Relaxed surfaces of ZrCuPt2 (P4/mmm)

Miller indices refer to the conventional cell with roughly a = 4.0 Å, c = 3.9 Å. A slab's termination, or an adsorbate's site, needn't be the most stable one. Unless it was free, the lattice is the bulk crystal's, which may come from another functional.

A (111) slab (4 Cu, 8 Pt and 4 Zr atoms), relaxed in r2SCAN:
16
Lattice="5.5856 0 0 2.6615 4.9107 0 0 0 21.8876" pbc="T T F"
Pt 6.706 2.281 7.521
Pt 5.201 4.808 7.521
Zr 7.997 4.762 7.466
Cu 3.885 2.313 7.576
Zr 5.547 3.303 9.673
Cu 1.417 0.844 9.825
Pt 4.227 0.839 9.818
Pt 2.752 3.317 9.818
Pt 5.758 1.75 12.069
Pt 4.282 4.228 12.069
Cu 7.093 4.223 12.062
Zr 2.963 1.764 12.215
Cu 4.624 2.754 14.311
Zr 0.513 0.305 14.421
Pt 3.309 0.259 14.366
Pt 1.804 2.786 14.366

A (111) slab with H added as an adsorbate (12 Cu, 1 H, 24 Pt and 12 Zr atoms), relaxed in r2SCAN with the first 24 atoms held:
49
Lattice="8.2471 4.9107 0 -0.2626 9.8215 0 0 0 21.8876" pbc="T T F"
Zr 2.411 4.762 6.216
Zr 7.997 4.762 6.216
Zr 5.073 9.673 6.216
Pt 1.12 2.281 6.271
Cu 3.885 2.313 6.326
Pt 5.201 4.808 6.271
Cu 0.961 7.224 6.326
Pt 3.781 7.192 6.271
Cu 6.547 7.224 6.326
Pt 2.277 9.719 6.271
Pt 7.862 9.719 6.271
Pt 6.443 12.103 6.271
Zr -0.039 3.303 8.423
Zr 5.547 3.303 8.423
Zr 2.623 8.214 8.423
Cu 1.417 0.844 8.575
Pt 2.752 3.317 8.568
Pt 1.303 5.75 8.568
Pt 6.889 5.75 8.568
Cu 4.078 5.754 8.575
Pt -0.172 8.228 8.568
Pt 5.413 8.228 8.568
Pt 3.965 10.66 8.568
Cu 6.74 10.665 8.575
Cu 1.496 4.222 10.802
Pt 4.262 4.22 10.823
Cu 7.091 4.233 10.809
Pt 2.826 6.652 10.827
Pt 1.35 9.131 10.821
Cu 4.167 9.127 10.804
Pt 6.941 9.136 10.832
Pt 5.495 11.562 10.814
Pt 0.196 1.764 10.864
Zr 0.025 6.679 10.945
Zr 5.615 6.665 10.947
Zr 2.707 11.563 10.945
Cu 4.394 12.588 13.02
Pt 1.654 2.788 13.112
Pt 0.327 5.205 13.104
Pt 5.939 5.169 13.118
Cu 1.68 7.649 13.061
Pt 4.444 7.69 13.109
Cu 7.194 7.651 13.073
Pt 3.02 10.056 13.102
Pt 7.117 12.614 13.121
Zr 3.157 5.221 13.18
Zr 0.225 10.102 13.196
Zr 5.789 10.145 13.179
H 2.216 3.414 14.504

A (111) slab with H added as an adsorbate (12 Cu, 1 H, 24 Pt and 12 Zr atoms), relaxed in r2SCAN with the first 24 atoms held:
49
Lattice="8.2471 4.9107 0 -0.2626 9.8215 0 0 0 21.8876" pbc="T T F"
Zr 2.411 4.762 6.216
Zr 7.997 4.762 6.216
Zr 5.073 9.673 6.216
Pt 1.12 2.281 6.271
Cu 3.885 2.313 6.326
Pt 5.201 4.808 6.271
Cu 0.961 7.224 6.326
Pt 3.781 7.192 6.271
Cu 6.547 7.224 6.326
Pt 2.277 9.719 6.271
Pt 7.862 9.719 6.271
Pt 6.443 12.103 6.271
Zr -0.039 3.303 8.423
Zr 5.547 3.303 8.423
Zr 2.623 8.214 8.423
Cu 1.417 0.844 8.575
Pt 2.752 3.317 8.568
Pt 1.303 5.75 8.568
Pt 6.889 5.75 8.568
Cu 4.078 5.754 8.575
Pt -0.172 8.228 8.568
Pt 5.413 8.228 8.568
Pt 3.965 10.66 8.568
Cu 6.74 10.665 8.575
Pt 0.196 1.756 10.822
Cu 1.519 4.214 10.821
Pt 4.283 4.243 10.822
Cu 7.096 4.226 10.813
Pt 2.846 6.667 10.819
Cu 4.167 9.149 10.821
Pt 6.955 9.146 10.819
Pt 1.375 9.157 10.822
Pt 5.508 11.565 10.822
Zr 2.977 1.773 10.956
Zr 0.052 6.683 10.955
Zr 5.638 6.683 10.955
Cu 4.736 2.82 13.018
Pt 0.425 5.182 13.118
Pt 6.006 5.203 13.127
Cu 1.727 7.679 13.057
Pt 4.496 7.726 13.118
Cu 7.312 7.68 13.057
Pt 7.174 12.623 13.127
Zr 0.503 0.299 13.171
Pt 1.822 2.82 13.16
Zr 3.214 5.262 13.187
Pt 3.085 10.08 13.16
Zr 5.895 10.14 13.187
H 2.5 1.489 14.152

A (111) slab with CO added as an adsorbate (1 C, 12 Cu, 1 O, 24 Pt and 12 Zr atoms), relaxed in r2SCAN with the first 24 atoms held:
50
Lattice="8.2471 4.9107 0 -0.2626 9.8215 0 0 0 21.8876" pbc="T T F"
Zr 2.411 4.762 6.216
Zr 7.997 4.762 6.216
Zr 5.073 9.673 6.216
Pt 1.12 2.281 6.271
Cu 3.885 2.313 6.326
Pt 5.201 4.808 6.271
Cu 0.961 7.224 6.326
Pt 3.781 7.192 6.271
Cu 6.547 7.224 6.326
Pt 2.277 9.719 6.271
Pt 7.862 9.719 6.271
Pt 6.443 12.103 6.271
Zr -0.039 3.303 8.423
Zr 5.547 3.303 8.423
Zr 2.623 8.214 8.423
Cu 1.417 0.844 8.575
Pt 2.752 3.317 8.568
Pt 1.303 5.75 8.568
Pt 6.889 5.75 8.568
Cu 4.078 5.754 8.575
Pt -0.172 8.228 8.568
Pt 5.413 8.228 8.568
Pt 3.965 10.66 8.568
Cu 6.74 10.665 8.575
Pt 0.18 1.76 10.808
Cu 1.51 4.223 10.811
Pt 4.288 4.224 10.823
Pt 2.834 6.652 10.825
Pt 1.353 9.148 10.819
Cu 4.167 9.135 10.813
Pt 6.938 9.143 10.821
Pt 5.504 11.577 10.833
Cu 6.844 14.051 10.81
Zr 5.627 6.68 10.943
Zr 2.957 1.761 10.959
Zr 0.042 6.674 10.953
Cu 7.299 7.649 13.049
Cu 1.733 7.668 13.037
Pt 1.823 2.785 13.121
Pt 0.389 5.156 13.102
Pt 5.975 5.182 13.083
Pt 4.477 7.691 13.109
Pt 3.063 10.085 13.115
Cu 4.35 12.565 13.057
Pt 7.106 12.595 13.127
Zr 3.177 5.213 13.173
Zr 5.841 10.107 13.175
Zr 0.273 10.097 13.321
C -0.232 8.846 15.142
O 7.841 13.259 16.168

A (111) slab with CO added as an adsorbate (1 C, 12 Cu, 1 O, 24 Pt and 12 Zr atoms), relaxed in r2SCAN with the first 24 atoms held:
50
Lattice="8.2471 4.9107 0 -0.2626 9.8215 0 0 0 21.8876" pbc="T T F"
Zr 2.411 4.762 6.216
Zr 7.997 4.762 6.216
Zr 5.073 9.673 6.216
Pt 1.12 2.281 6.271
Cu 3.885 2.313 6.326
Pt 5.201 4.808 6.271
Cu 0.961 7.224 6.326
Pt 3.781 7.192 6.271
Cu 6.547 7.224 6.326
Pt 2.277 9.719 6.271
Pt 7.862 9.719 6.271
Pt 6.443 12.103 6.271
Zr -0.039 3.303 8.423
Zr 5.547 3.303 8.423
Zr 2.623 8.214 8.423
Cu 1.417 0.844 8.575
Pt 2.752 3.317 8.568
Pt 1.303 5.75 8.568
Pt 6.889 5.75 8.568
Cu 4.078 5.754 8.575
Pt -0.172 8.228 8.568
Pt 5.413 8.228 8.568
Pt 3.965 10.66 8.568
Cu 6.74 10.665 8.575
Pt 0.183 1.758 10.824
Cu 1.494 4.243 10.821
Pt 4.294 4.234 10.824
Pt 2.845 6.643 10.822
Cu 4.17 9.135 10.809
Pt 1.348 9.157 10.822
Pt 6.973 9.165 10.829
Pt 5.532 11.585 10.828
Cu 6.841 14.024 10.821
Zr 2.973 1.772 10.944
Zr 0.057 6.686 10.923
Zr 5.636 6.68 10.944
Cu 1.848 7.753 12.99
Pt 1.819 2.821 13.114
Cu 4.638 2.762 13.054
Pt 6.008 5.165 13.113
Pt 4.507 7.696 13.131
Cu 7.299 7.672 13.054
Pt 3.065 10.117 13.131
Zr 0.546 0.362 13.191
Pt 0.377 5.179 13.208
Zr 3.239 5.218 13.191
Zr 5.765 10.085 13.169
Pt 7.132 12.596 13.208
C 8.068 11.456 14.624
O -0.039 6.63 15.788

A (111) slab with CO added as an adsorbate (1 C, 12 Cu, 1 O, 24 Pt and 12 Zr atoms), relaxed in r2SCAN with the first 24 atoms held:
50
Lattice="8.2471 4.9107 0 -0.2626 9.8215 0 0 0 21.8876" pbc="T T F"
Zr 2.411 4.762 6.216
Zr 7.997 4.762 6.216
Zr 5.073 9.673 6.216
Pt 1.12 2.281 6.271
Cu 3.885 2.313 6.326
Pt 5.201 4.808 6.271
Cu 0.961 7.224 6.326
Pt 3.781 7.192 6.271
Cu 6.547 7.224 6.326
Pt 2.277 9.719 6.271
Pt 7.862 9.719 6.271
Pt 6.443 12.103 6.271
Zr -0.039 3.303 8.423
Zr 5.547 3.303 8.423
Zr 2.623 8.214 8.423
Cu 1.417 0.844 8.575
Pt 2.752 3.317 8.568
Pt 1.303 5.75 8.568
Pt 6.889 5.75 8.568
Cu 4.078 5.754 8.575
Pt -0.172 8.228 8.568
Pt 5.413 8.228 8.568
Pt 3.965 10.66 8.568
Cu 6.74 10.665 8.575
Pt 0.177 1.74 10.835
Cu 1.477 4.205 10.811
Pt 4.267 4.232 10.826
Pt 2.83 6.646 10.826
Pt 1.36 9.138 10.805
Cu 4.168 9.143 10.797
Pt 6.937 9.148 10.835
Pt 5.495 11.573 10.805
Cu 6.837 14.04 10.796
Zr 5.611 6.667 10.925
Zr 0.038 6.682 10.953
Zr 2.706 11.582 10.953
Cu 4.622 2.759 13.024
Cu 1.704 7.659 13.025
Pt 1.615 2.719 13.131
Pt 0.236 5.034 13.131
Pt 5.992 5.135 13.102
Cu 7.144 7.58 13.051
Pt 4.447 7.732 13.103
Pt 2.999 10.081 13.124
Pt 7.105 12.565 13.124
Zr 0.234 10.037 13.188
Zr 5.75 10.156 13.188
Zr 3.318 5.302 13.298
C 1.506 4.222 14.523
O 2.393 4.751 15.211
